Relaxed structures from a DFT study of the fcc Rh(111) / 3.6 H atoms per nm² / fcc Rh(111) junction

They can include metastable forms and reference structures, such as a clean host or a free molecule. Learned potentials proposed many of the starting structures, and made any amorphous part.

The stack (H2Rh90), relaxed in r2SCAN under constraints:
92
Lattice="8.0626 0 0 -4.0313 6.9825 0 0 0 33" pbc="T T F"
Rh 0 1.552 6.5
Rh 2.688 1.552 6.5
Rh 5.375 1.552 6.5
Rh -1.344 3.879 6.5
Rh 1.344 3.879 6.5
Rh 4.031 3.879 6.5
Rh -2.688 6.207 6.5
Rh 0 6.207 6.5
Rh 2.688 6.207 6.5
Rh 1.344 0.776 8.694
Rh 4.031 0.776 8.694
Rh 6.719 0.776 8.694
Rh 0 3.103 8.694
Rh 2.688 3.103 8.694
Rh 5.375 3.103 8.694
Rh -1.344 5.431 8.694
Rh 1.344 5.431 8.694
Rh 4.031 5.431 8.694
Rh 0 0.001 10.861
Rh 2.686 0 10.856
Rh 5.377 0 10.856
Rh -1.343 2.329 10.855
Rh 1.343 2.329 10.855
Rh 4.031 2.33 10.856
Rh -2.687 4.655 10.861
Rh 0 4.654 10.855
Rh 2.687 4.655 10.861
Rh 0 1.551 13.081
Rh 2.66 1.565 13.057
Rh 5.402 1.565 13.057
Rh -1.343 3.879 13.082
Rh 1.343 3.879 13.082
Rh 4.031 3.888 13.076
Rh -2.695 6.201 13.077
Rh 0 6.174 13.058
Rh 2.695 6.201 13.077
H 4.031 0.773 14.174
Rh 0 0.001 15.289
Rh -1.334 2.33 15.297
Rh 1.334 2.33 15.297
Rh 4.031 2.356 15.305
Rh 0 4.644 15.301
Rh -2.687 4.655 15.29
Rh 2.687 4.655 15.29
Rh -1.37 6.967 15.314
Rh 1.371 6.967 15.314
Rh 4.031 0.743 17.48
Rh 1.335 0.769 17.488
Rh 6.728 0.769 17.488
Rh 0 3.098 17.498
Rh 2.661 3.115 17.47
Rh 5.402 3.115 17.471
Rh -1.344 5.426 17.495
Rh 1.344 5.426 17.495
Rh 4.031 5.437 17.484
H 4.03 2.324 18.613
Rh 0 1.547 19.695
Rh 2.66 1.533 19.719
Rh 5.402 1.533 19.719
Rh -1.336 3.88 19.701
Rh 1.336 3.88 19.701
Rh 4.031 3.906 19.717
Rh -2.687 6.201 19.694
Rh 0 6.191 19.701
Rh 2.687 6.201 19.694
Rh 1.344 2.323 21.91
Rh 4.031 2.322 21.918
Rh 6.719 2.323 21.91
Rh 0 4.65 21.912
Rh 2.687 4.649 21.91
Rh 5.376 4.649 21.91
Rh -1.343 6.976 21.909
Rh 1.343 6.976 21.909
Rh 4.031 6.977 21.908
Rh 1.344 0.771 24.081
Rh 4.031 0.771 24.081
Rh 6.719 0.771 24.081
Rh 0 3.098 24.081
Rh 2.688 3.098 24.081
Rh 5.375 3.098 24.081
Rh -1.344 5.426 24.081
Rh 1.344 5.426 24.081
Rh 4.031 5.426 24.081
Rh 0 1.547 26.275
Rh 2.688 1.547 26.275
Rh 5.375 1.547 26.275
Rh -1.344 3.874 26.275
Rh 1.344 3.874 26.275
Rh 4.031 3.874 26.275
Rh -2.688 6.202 26.275
Rh 0 6.202 26.275
Rh 2.688 6.202 26.275

The stack (H2Rh90), relaxed in r2SCAN under constraints:
92
Lattice="8.0626 0 0 -4.0313 6.9825 0 0 0 33" pbc="T T F"
Rh 0 1.552 6.5
Rh 2.688 1.552 6.5
Rh 5.375 1.552 6.5
Rh -1.344 3.879 6.5
Rh 1.344 3.879 6.5
Rh 4.031 3.879 6.5
Rh -2.688 6.207 6.5
Rh 0 6.207 6.5
Rh 2.688 6.207 6.5
Rh 1.344 0.776 8.694
Rh 4.031 0.776 8.694
Rh 6.719 0.776 8.694
Rh 0 3.103 8.694
Rh 2.688 3.103 8.694
Rh 5.375 3.103 8.694
Rh -1.344 5.431 8.694
Rh 1.344 5.431 8.694
Rh 4.031 5.431 8.694
Rh 0.001 0.001 10.855
Rh 2.687 0.001 10.855
Rh 5.375 0.002 10.856
Rh -1.344 2.328 10.861
Rh 1.344 2.327 10.855
Rh 4.031 2.328 10.86
Rh -2.688 4.656 10.861
Rh -0.002 4.655 10.856
Rh 2.689 4.655 10.856
Rh -0.001 1.552 13.082
Rh 2.687 1.551 13.081
Rh 5.376 1.56 13.076
Rh 1.343 3.848 13.058
Rh -1.35 3.875 13.078
Rh 4.039 3.875 13.076
Rh -2.687 6.205 13.082
Rh -0.027 6.22 13.059
Rh 2.713 6.22 13.059
H 1.341 5.428 14.179
Rh 0.009 0.004 15.296
Rh 2.678 0.003 15.297
Rh 5.377 0.028 15.314
Rh -1.341 2.325 15.29
Rh 1.343 2.316 15.298
Rh 4.03 2.326 15.28
Rh -0.024 4.64 15.318
Rh 2.713 4.642 15.314
Rh -2.688 4.658 15.29
Rh 4.029 0.744 17.471
Rh 1.336 0.768 17.493
Rh 6.729 0.769 17.488
Rh 0.001 3.097 17.495
Rh 2.662 3.112 17.471
Rh 5.4 3.114 17.467
Rh -1.346 5.429 17.495
Rh 1.345 5.428 17.505
Rh 4.033 5.438 17.488
H 4.034 2.323 18.612
Rh -0.001 1.549 19.696
Rh 2.662 1.533 19.718
Rh 5.402 1.533 19.718
Rh -1.336 3.879 19.7
Rh 1.335 3.879 19.702
Rh 4.032 3.905 19.718
Rh -2.686 6.201 19.696
Rh -0.001 6.193 19.702
Rh 2.687 6.202 19.696
Rh 1.344 2.324 21.911
Rh 4.031 2.322 21.919
Rh 6.719 2.323 21.91
Rh 0 4.65 21.911
Rh 2.687 4.65 21.91
Rh 5.376 4.65 21.91
Rh -1.343 6.976 21.911
Rh 1.343 6.976 21.91
Rh 4.031 6.977 21.909
Rh 1.344 0.771 24.081
Rh 4.031 0.771 24.081
Rh 6.719 0.771 24.081
Rh 0 3.099 24.081
Rh 2.688 3.099 24.081
Rh 5.375 3.099 24.081
Rh -1.344 5.426 24.081
Rh 1.344 5.426 24.081
Rh 4.031 5.426 24.081
Rh 0 1.547 26.275
Rh 2.688 1.547 26.275
Rh 5.375 1.547 26.275
Rh -1.344 3.875 26.275
Rh 1.344 3.875 26.275
Rh 4.031 3.875 26.275
Rh -2.687 6.202 26.275
Rh 0 6.202 26.275
Rh 2.688 6.202 26.275

The stack (H2Rh90), relaxed in r2SCAN under constraints:
92
Lattice="8.0626 0 0 -4.0313 6.9825 0 0 0 33" pbc="T T F"
Rh 0 1.552 6.5
Rh 2.688 1.552 6.5
Rh 5.375 1.552 6.5
Rh -1.344 3.879 6.5
Rh 1.344 3.879 6.5
Rh 4.031 3.879 6.5
Rh -2.688 6.207 6.5
Rh 0 6.207 6.5
Rh 2.688 6.207 6.5
Rh 1.344 0.776 8.694
Rh 4.031 0.776 8.694
Rh 6.719 0.776 8.694
Rh 0 3.103 8.694
Rh 2.688 3.103 8.694
Rh 5.375 3.103 8.694
Rh -1.344 5.431 8.694
Rh 1.344 5.431 8.694
Rh 4.031 5.431 8.694
Rh 0 0.001 10.858
Rh 2.687 0.001 10.859
Rh 5.375 0.001 10.859
Rh -1.344 2.328 10.858
Rh 1.344 2.328 10.858
Rh 4.031 2.328 10.857
Rh -2.687 4.656 10.858
Rh 0 4.655 10.859
Rh 2.687 4.656 10.858
Rh 2.685 1.55 13.07
Rh 5.377 1.55 13.07
Rh 0 1.551 13.07
Rh -1.342 3.878 13.072
Rh 1.342 3.878 13.072
Rh 4.031 3.879 13.06
Rh -2.687 6.207 13.072
Rh 0 6.205 13.076
Rh 2.687 6.207 13.072
Rh 4.031 2.297 15.25
Rh 0 0.009 15.277
Rh 2.684 0 15.285
Rh 5.379 0 15.285
Rh -1.334 2.321 15.278
Rh 1.334 2.321 15.278
Rh -2.662 4.671 15.261
Rh 0 4.652 15.288
Rh 2.662 4.671 15.261
H 4.031 3.876 16.379
Rh 4.031 0.735 17.464
Rh 1.337 0.768 17.476
Rh 6.726 0.768 17.476
Rh 0 3.1 17.483
Rh 2.641 3.1 17.483
Rh 5.422 3.1 17.483
Rh -1.337 5.433 17.49
Rh 1.336 5.433 17.49
Rh 4.031 5.466 17.501
H 4.031 2.324 18.611
Rh 0 1.55 19.689
Rh 2.662 1.532 19.715
Rh 5.401 1.532 19.715
Rh -1.334 3.881 19.698
Rh 1.334 3.881 19.698
Rh 4.031 3.906 19.727
Rh -2.685 6.202 19.692
Rh 0 6.194 19.699
Rh 2.685 6.202 19.692
Rh 1.343 2.324 21.907
Rh 4.031 2.323 21.918
Rh 6.72 2.324 21.907
Rh -2.686 4.652 21.909
Rh 0 4.651 21.909
Rh 2.686 4.652 21.909
Rh -1.343 6.978 21.907
Rh 1.343 6.978 21.907
Rh 4.031 6.979 21.905
Rh 1.344 0.772 24.078
Rh 4.031 0.772 24.078
Rh 6.719 0.772 24.078
Rh 0 3.1 24.078
Rh 2.687 3.1 24.078
Rh 5.375 3.1 24.078
Rh -1.344 5.427 24.078
Rh 1.344 5.427 24.078
Rh 4.031 5.427 24.078
Rh 0 1.548 26.273
Rh 2.687 1.548 26.273
Rh 5.375 1.548 26.273
Rh -1.344 3.876 26.273
Rh 1.344 3.876 26.273
Rh 4.031 3.876 26.273
Rh -2.688 6.203 26.273
Rh 0 6.203 26.273
Rh 2.687 6.203 26.273

The stack (H2Rh90), relaxed in r2SCAN under constraints:
92
Lattice="8.0626 0 0 -4.0313 6.9825 0 0 0 33" pbc="T T F"
Rh 0 1.552 6.5
Rh 2.688 1.552 6.5
Rh 5.375 1.552 6.5
Rh -1.344 3.879 6.5
Rh 1.344 3.879 6.5
Rh 4.031 3.879 6.5
Rh -2.688 6.207 6.5
Rh 0 6.207 6.5
Rh 2.688 6.207 6.5
Rh 1.344 0.776 8.694
Rh 4.031 0.776 8.694
Rh 6.719 0.776 8.694
Rh 0 3.103 8.694
Rh 2.688 3.103 8.694
Rh 5.375 3.103 8.694
Rh -1.344 5.431 8.694
Rh 1.344 5.431 8.694
Rh 4.031 5.431 8.694
Rh 0.001 0.001 10.856
Rh 2.686 0.002 10.854
Rh 5.376 0.003 10.855
Rh -1.344 2.328 10.861
Rh 1.344 2.326 10.856
Rh 4.031 2.328 10.86
Rh -2.688 4.656 10.86
Rh -0.002 4.654 10.855
Rh 2.689 4.655 10.856
Rh -0.026 6.22 13.047
Rh -0.001 1.551 13.087
Rh 2.689 1.552 13.082
Rh 5.375 1.561 13.078
Rh 1.345 3.847 13.058
Rh -1.353 3.873 13.077
Rh 4.039 3.874 13.076
Rh -2.688 6.204 13.082
Rh 2.715 6.22 13.058
H 1.346 5.434 14.183
Rh 0.008 0.003 15.308
Rh 2.654 0.018 15.283
Rh 5.399 0.039 15.302
Rh -1.343 2.327 15.301
Rh 1.345 2.318 15.309
Rh 4.03 2.335 15.294
Rh -0.023 4.614 15.301
Rh 2.72 4.636 15.319
Rh 5.367 4.651 15.294
H 0.002 6.208 16.4
Rh 1.336 0.777 17.51
Rh 4.03 0.803 17.524
Rh 6.729 0.778 17.506
Rh 0.001 3.088 17.506
Rh 2.685 3.097 17.5
Rh 5.377 3.099 17.496
Rh -1.37 5.414 17.523
Rh 1.37 5.412 17.534
Rh 4.033 5.43 17.5
Rh 0 1.548 19.707
Rh 2.687 1.548 19.705
Rh 5.377 1.548 19.705
Rh -1.343 3.873 19.704
Rh 1.343 3.872 19.706
Rh 4.032 3.874 19.702
Rh -2.688 6.202 19.705
Rh 0 6.203 19.717
Rh 2.69 6.204 19.706
Rh 1.344 2.322 21.911
Rh 4.032 2.322 21.911
Rh 6.719 2.322 21.911
Rh 0 4.648 21.911
Rh 2.688 4.649 21.91
Rh 5.375 4.649 21.911
Rh -1.344 6.978 21.913
Rh 1.345 6.978 21.912
Rh 4.031 6.976 21.911
Rh 1.344 0.771 24.082
Rh 4.032 0.771 24.082
Rh 6.719 0.771 24.082
Rh 0 3.098 24.082
Rh 2.688 3.098 24.082
Rh 5.375 3.098 24.082
Rh -1.344 5.426 24.082
Rh 1.344 5.426 24.082
Rh 4.032 5.426 24.082
Rh 0 1.547 26.277
Rh 2.688 1.547 26.277
Rh 5.375 1.547 26.277
Rh -1.344 3.874 26.277
Rh 1.344 3.874 26.277
Rh 4.032 3.874 26.277
Rh -2.687 6.202 26.277
Rh 0 6.202 26.277
Rh 2.688 6.202 26.277

The stack (H2Rh90), relaxed in r2SCAN under constraints:
92
Lattice="8.0626 0 0 -4.0313 6.9825 0 0 0 33" pbc="T T F"
Rh 0 1.552 6.5
Rh 2.688 1.552 6.5
Rh 5.375 1.552 6.5
Rh -1.344 3.879 6.5
Rh 1.344 3.879 6.5
Rh 4.031 3.879 6.5
Rh -2.688 6.207 6.5
Rh 0 6.207 6.5
Rh 2.688 6.207 6.5
Rh 1.344 0.776 8.694
Rh 4.031 0.776 8.694
Rh 6.719 0.776 8.694
Rh 0 3.103 8.694
Rh 2.688 3.103 8.694
Rh 5.375 3.103 8.694
Rh -1.344 5.431 8.694
Rh 1.344 5.431 8.694
Rh 4.031 5.431 8.694
Rh 2.688 0 10.864
Rh 5.376 0 10.863
Rh 8.062 0 10.863
Rh 1.343 2.327 10.867
Rh 4.032 2.327 10.867
Rh 6.719 2.325 10.864
Rh -2.688 4.656 10.856
Rh 0 4.656 10.856
Rh 2.688 4.657 10.865
Rh -1.344 3.853 13.045
Rh -0.002 1.542 13.083
Rh 5.377 1.542 13.083
Rh 2.688 1.551 13.089
Rh 1.369 3.866 13.066
Rh 4.006 3.867 13.066
Rh -2.696 6.241 13.059
Rh 0.008 6.241 13.059
Rh 2.688 6.217 13.077
H -2.682 4.653 14.183
H -0.005 4.653 14.183
Rh 1.345 0.786 15.298
Rh 4.03 0.786 15.298
Rh 6.719 0.777 15.29
Rh 0.008 3.07 15.323
Rh 2.688 3.094 15.305
Rh 5.367 3.07 15.323
Rh 1.369 5.444 15.315
Rh 4.007 5.444 15.315
Rh -1.344 5.458 15.337
Rh 0.001 0.005 17.502
Rh 2.688 0.007 17.507
Rh 5.374 0.005 17.502
Rh -1.344 2.331 17.507
Rh 1.346 2.331 17.508
Rh 4.03 2.331 17.508
Rh -2.688 4.657 17.517
Rh 0.001 4.657 17.517
Rh 2.688 4.656 17.506
Rh 0 1.556 19.7
Rh 2.688 1.556 19.701
Rh 5.376 1.556 19.7
Rh -1.344 3.883 19.703
Rh 1.345 3.884 19.702
Rh 4.03 3.884 19.702
Rh -2.688 6.213 19.701
Rh 0.001 6.213 19.701
Rh 2.688 6.213 19.699
Rh 1.344 0.781 21.907
Rh 4.032 0.781 21.907
Rh 6.719 0.782 21.906
Rh 0 3.109 21.906
Rh 2.688 3.109 21.907
Rh 5.375 3.109 21.906
Rh -1.344 5.437 21.905
Rh 1.344 5.437 21.905
Rh 4.031 5.437 21.905
Rh 0 0.006 24.077
Rh 2.688 0.006 24.077
Rh 5.375 0.006 24.077
Rh -1.344 2.334 24.077
Rh 1.344 2.334 24.077
Rh 4.031 2.334 24.077
Rh -2.687 4.661 24.077
Rh 0 4.661 24.077
Rh 2.688 4.661 24.077
Rh 0 1.558 26.271
Rh 2.688 1.558 26.271
Rh 5.375 1.558 26.271
Rh -1.344 3.885 26.271
Rh 1.344 3.885 26.271
Rh 4.031 3.885 26.271
Rh -2.687 6.213 26.271
Rh 0 6.213 26.271
Rh 2.688 6.213 26.271

The stack (H2Rh90), relaxed in r2SCAN under constraints:
92
Lattice="8.0626 0 0 -4.0313 6.9825 0 0 0 33" pbc="T T F"
Rh 0 1.552 6.5
Rh 2.688 1.552 6.5
Rh 5.375 1.552 6.5
Rh -1.344 3.879 6.5
Rh 1.344 3.879 6.5
Rh 4.031 3.879 6.5
Rh -2.688 6.207 6.5
Rh 0 6.207 6.5
Rh 2.688 6.207 6.5
Rh 1.344 0.776 8.694
Rh 4.031 0.776 8.694
Rh 6.719 0.776 8.694
Rh 0 3.103 8.694
Rh 2.688 3.103 8.694
Rh 5.375 3.103 8.694
Rh -1.344 5.431 8.694
Rh 1.344 5.431 8.694
Rh 4.031 5.431 8.694
Rh 2.688 0 10.867
Rh -1.344 2.328 10.857
Rh 1.344 2.329 10.865
Rh 4.031 2.329 10.865
Rh 0.001 4.655 10.864
Rh 2.688 4.655 10.863
Rh 5.374 4.655 10.865
Rh 1.344 6.982 10.864
Rh 4.031 6.981 10.865
Rh 0.027 1.537 13.058
Rh 5.349 1.536 13.056
Rh 2.687 1.553 13.08
Rh -1.343 3.911 13.056
Rh 1.352 3.884 13.074
Rh 4.022 3.885 13.073
Rh -2.689 6.207 13.081
Rh 0.001 6.207 13.08
Rh 2.688 6.198 13.074
H -1.342 2.325 14.17
Rh 6.718 0.745 15.303
Rh 1.352 0.773 15.288
Rh 4.024 0.771 15.285
Rh 0.027 3.12 15.302
Rh 2.687 3.104 15.278
Rh 5.35 3.119 15.292
Rh -1.342 5.442 15.284
Rh 1.343 5.432 15.276
Rh 4.031 5.433 15.277
Rh 0.001 0.003 17.493
Rh 2.689 0.004 17.495
Rh -1.318 2.317 17.479
Rh 1.345 2.332 17.493
Rh 4.005 2.316 17.468
Rh -2.686 4.691 17.467
Rh 0.008 4.666 17.486
Rh 2.68 4.664 17.483
Rh 1.342 6.977 17.486
H 5.373 3.111 18.6
Rh 5.375 1.526 19.715
Rh 0.01 1.551 19.698
Rh 2.68 1.553 19.697
Rh -1.317 3.9 19.714
Rh 1.345 3.883 19.69
Rh 4.005 3.899 19.713
Rh -2.687 6.221 19.697
Rh 0 6.212 19.691
Rh 2.689 6.212 19.69
Rh 1.344 0.781 21.907
Rh 4.031 0.781 21.906
Rh 6.72 0.781 21.905
Rh 0.001 3.107 21.905
Rh 2.688 3.108 21.905
Rh 5.375 3.109 21.913
Rh -1.344 5.437 21.906
Rh 1.344 5.436 21.903
Rh 4.032 5.437 21.905
Rh 0 0.006 24.076
Rh 2.688 0.006 24.076
Rh 5.376 0.006 24.076
Rh -1.343 2.333 24.076
Rh 1.344 2.333 24.076
Rh 4.032 2.333 24.076
Rh -2.687 4.661 24.076
Rh 0 4.661 24.076
Rh 2.688 4.661 24.076
Rh 0 1.557 26.27
Rh 2.688 1.557 26.27
Rh 5.376 1.557 26.27
Rh -1.343 3.885 26.27
Rh 1.344 3.885 26.27
Rh 4.032 3.885 26.27
Rh -2.687 6.212 26.27
Rh 0 6.212 26.27
Rh 2.688 6.212 26.27

The stack (H2Rh90), relaxed in r2SCAN under constraints:
92
Lattice="8.0626 0 0 -4.0313 6.9825 0 0 0 33" pbc="T T F"
Rh 0 1.552 6.5
Rh 2.688 1.552 6.5
Rh 5.375 1.552 6.5
Rh -1.344 3.879 6.5
Rh 1.344 3.879 6.5
Rh 4.031 3.879 6.5
Rh -2.688 6.207 6.5
Rh 0 6.207 6.5
Rh 2.688 6.207 6.5
Rh 1.344 0.776 8.694
Rh 4.031 0.776 8.694
Rh 6.719 0.776 8.694
Rh 0 3.103 8.694
Rh 2.688 3.103 8.694
Rh 5.375 3.103 8.694
Rh -1.344 5.431 8.694
Rh 1.344 5.431 8.694
Rh 4.031 5.431 8.694
Rh 2.688 0 10.858
Rh 5.376 -0.001 10.865
Rh 8.062 -0.001 10.865
Rh -1.344 2.327 10.855
Rh 1.343 2.328 10.865
Rh 4.032 2.328 10.865
Rh 0 4.653 10.865
Rh 2.688 4.654 10.866
Rh 5.375 4.653 10.865
Rh 0.018 1.542 13.061
Rh 5.358 1.542 13.061
Rh 2.688 1.584 13.066
Rh -1.344 3.9 13.06
Rh 1.351 3.883 13.084
Rh 4.024 3.883 13.084
Rh -2.716 6.191 13.066
Rh 0.029 6.191 13.066
Rh 2.688 6.198 13.084
H -1.344 2.326 14.179
H -1.344 6.979 14.156
Rh 6.719 0.745 15.32
Rh 1.328 0.785 15.326
Rh 4.047 0.785 15.326
Rh 0.026 3.118 15.319
Rh 2.688 3.111 15.302
Rh 5.349 3.118 15.319
Rh -1.344 5.412 15.327
Rh 1.35 5.427 15.301
Rh 4.025 5.427 15.301
Rh 0.001 0 17.5
Rh 2.688 0.002 17.511
Rh 5.374 0 17.5
Rh -1.344 2.33 17.505
Rh 1.346 2.33 17.499
Rh 4.03 2.33 17.499
Rh -2.689 4.659 17.499
Rh 0.001 4.659 17.499
Rh 2.688 4.657 17.497
Rh 0 1.555 19.702
Rh 2.688 1.556 19.703
Rh 5.375 1.555 19.702
Rh -1.344 3.882 19.702
Rh 1.344 3.882 19.701
Rh 4.031 3.882 19.701
Rh -2.689 6.209 19.703
Rh 0.001 6.209 19.703
Rh 2.688 6.209 19.701
Rh 0 0.005 21.914
Rh 2.688 0.004 21.914
Rh 5.375 0.005 21.914
Rh -1.344 2.332 21.914
Rh 1.344 2.332 21.914
Rh 4.032 2.332 21.914
Rh -2.687 4.659 21.914
Rh 0 4.659 21.914
Rh 2.688 4.659 21.914
Rh 1.344 0.779 24.078
Rh 4.031 0.779 24.078
Rh 6.719 0.779 24.078
Rh 0 3.107 24.078
Rh 2.688 3.107 24.078
Rh 5.375 3.107 24.078
Rh -1.344 5.434 24.078
Rh 1.344 5.434 24.078
Rh 4.031 5.434 24.078
Rh 0 1.555 26.273
Rh 2.688 1.555 26.273
Rh 5.375 1.555 26.273
Rh -1.344 3.883 26.273
Rh 1.344 3.883 26.273
Rh 4.031 3.883 26.273
Rh -2.687 6.21 26.273
Rh 0 6.21 26.273
Rh 2.688 6.21 26.273

The stack (H2Rh90), relaxed in r2SCAN under constraints:
92
Lattice="8.0626 0 0 -4.0313 6.9825 0 0 0 33" pbc="T T F"
Rh 0 1.552 6.5
Rh 2.688 1.552 6.5
Rh 5.375 1.552 6.5
Rh -1.344 3.879 6.5
Rh 1.344 3.879 6.5
Rh 4.031 3.879 6.5
Rh -2.688 6.207 6.5
Rh 0 6.207 6.5
Rh 2.688 6.207 6.5
Rh 1.344 0.776 8.694
Rh 4.031 0.776 8.694
Rh 6.719 0.776 8.694
Rh 0 3.103 8.694
Rh 2.688 3.103 8.694
Rh 5.375 3.103 8.694
Rh -1.344 5.431 8.694
Rh 1.344 5.431 8.694
Rh 4.031 5.431 8.694
Rh 0.001 0 10.857
Rh 2.688 0.001 10.862
Rh 5.374 0 10.856
Rh -1.344 2.33 10.856
Rh 1.345 2.328 10.855
Rh 4.03 2.329 10.855
Rh -2.688 4.655 10.862
Rh 0 4.656 10.86
Rh 2.688 4.654 10.854
Rh 2.689 1.55 13.082
Rh 0.026 1.565 13.058
Rh 5.349 1.565 13.058
Rh -1.345 3.886 13.077
Rh 1.343 3.878 13.071
Rh 4.033 3.878 13.082
Rh -2.68 6.201 13.081
Rh -0.007 6.203 13.077
Rh 2.687 6.176 13.057
H 6.724 0.772 14.181
Rh 2.689 0.002 15.302
Rh 1.353 2.302 15.283
Rh 4.031 2.327 15.302
Rh -1.353 2.351 15.32
Rh -0.025 4.669 15.276
Rh 2.714 4.659 15.284
Rh 5.373 4.652 15.301
Rh -4.007 6.968 15.327
Rh 1.319 6.978 15.319
H 1.341 3.879 16.401
Rh 1.345 0.765 17.507
Rh 4.029 0.774 17.5
Rh 6.72 0.772 17.511
Rh -0.024 3.086 17.524
Rh 2.713 3.086 17.527
Rh 5.373 3.102 17.501
Rh -1.352 5.433 17.503
Rh 4.039 5.43 17.507
Rh 1.344 5.456 17.524
Rh 0.002 1.547 19.707
Rh 2.687 1.545 19.706
Rh 5.374 1.549 19.704
Rh -1.345 3.877 19.705
Rh 1.343 3.876 19.716
Rh 4.033 3.877 19.706
Rh -2.687 6.202 19.706
Rh -0.002 6.202 19.705
Rh 2.689 6.202 19.707
Rh 1.343 2.321 21.913
Rh 4.032 2.322 21.912
Rh 6.718 2.322 21.911
Rh 5.375 4.649 21.911
Rh -0.001 4.651 21.912
Rh 2.688 4.651 21.913
Rh -1.344 6.978 21.911
Rh 1.344 6.978 21.911
Rh 4.031 6.978 21.911
Rh 1.344 0.771 24.083
Rh 4.031 0.771 24.083
Rh 6.719 0.771 24.083
Rh 0 3.099 24.083
Rh 2.687 3.099 24.083
Rh 5.375 3.099 24.083
Rh -1.344 5.426 24.083
Rh 1.344 5.426 24.083
Rh 4.031 5.426 24.083
Rh 0 1.547 26.277
Rh 2.687 1.547 26.277
Rh 5.375 1.547 26.277
Rh -1.344 3.875 26.277
Rh 1.344 3.875 26.277
Rh 4.031 3.875 26.277
Rh -2.688 6.202 26.277
Rh 0 6.202 26.277
Rh 2.687 6.202 26.277

The stack (H2Rh90), relaxed in r2SCAN under constraints:
92
Lattice="8.0626 0 0 -4.0313 6.9825 0 0 0 33" pbc="T T F"
Rh 0 1.552 6.5
Rh 2.688 1.552 6.5
Rh 5.375 1.552 6.5
Rh -1.344 3.879 6.5
Rh 1.344 3.879 6.5
Rh 4.031 3.879 6.5
Rh -2.688 6.207 6.5
Rh 0 6.207 6.5
Rh 2.688 6.207 6.5
Rh 1.344 0.776 8.694
Rh 4.031 0.776 8.694
Rh 6.719 0.776 8.694
Rh 0 3.103 8.694
Rh 2.688 3.103 8.694
Rh 5.375 3.103 8.694
Rh -1.344 5.431 8.694
Rh 1.344 5.431 8.694
Rh 4.031 5.431 8.694
Rh 0 0.001 10.859
Rh 2.688 0.001 10.858
Rh 5.375 0.001 10.859
Rh -1.344 2.328 10.858
Rh 1.344 2.328 10.858
Rh 4.031 2.328 10.858
Rh -2.688 4.656 10.858
Rh 0 4.656 10.858
Rh 2.687 4.655 10.859
Rh 5.375 1.55 13.07
Rh 0.001 1.551 13.071
Rh 2.687 1.55 13.069
Rh -1.343 3.879 13.061
Rh 1.344 3.878 13.072
Rh 4.03 3.878 13.07
Rh -2.687 6.207 13.072
Rh 0 6.207 13.072
Rh 2.687 6.205 13.075
Rh 0.002 0 15.283
Rh 2.686 0.008 15.278
Rh 5.376 0 15.285
Rh 1.351 2.32 15.278
Rh 4.023 2.322 15.267
Rh 6.72 2.295 15.261
Rh 0.029 4.67 15.263
Rh 2.69 4.654 15.285
Rh 5.348 4.67 15.261
H -1.327 3.888 16.367
Rh 4.033 0.744 17.458
Rh 1.334 0.767 17.476
Rh 6.727 0.758 17.483
Rh 0.025 3.084 17.507
Rh 2.664 3.115 17.459
Rh 5.374 3.099 17.483
Rh 1.353 5.433 17.49
Rh 4.023 5.441 17.483
Rh -1.346 5.457 17.508
H 4.014 2.31 18.624
Rh -0.003 1.547 19.693
Rh 2.658 1.531 19.715
Rh 5.402 1.532 19.716
Rh -1.336 3.879 19.71
Rh 1.335 3.881 19.699
Rh 4.03 3.906 19.716
Rh -2.689 6.2 19.693
Rh 0.001 6.193 19.699
Rh 2.686 6.201 19.694
Rh 1.343 2.323 21.908
Rh 4.03 2.322 21.917
Rh 6.719 2.322 21.909
Rh 2.686 4.649 21.908
Rh 0 4.65 21.911
Rh 5.375 4.65 21.91
Rh -1.344 6.976 21.908
Rh 1.342 6.976 21.908
Rh 4.031 6.978 21.906
Rh 1.343 0.771 24.079
Rh 4.031 0.771 24.079
Rh 6.718 0.771 24.079
Rh -0.001 3.099 24.079
Rh 2.687 3.099 24.079
Rh 5.374 3.099 24.079
Rh -1.344 5.426 24.079
Rh 1.343 5.426 24.079
Rh 4.031 5.426 24.079
Rh -0.001 1.547 26.274
Rh 2.687 1.547 26.274
Rh 5.374 1.547 26.274
Rh -1.344 3.875 26.274
Rh 1.343 3.875 26.274
Rh 4.031 3.875 26.274
Rh -2.688 6.202 26.274
Rh -0.001 6.202 26.274
Rh 2.687 6.202 26.274
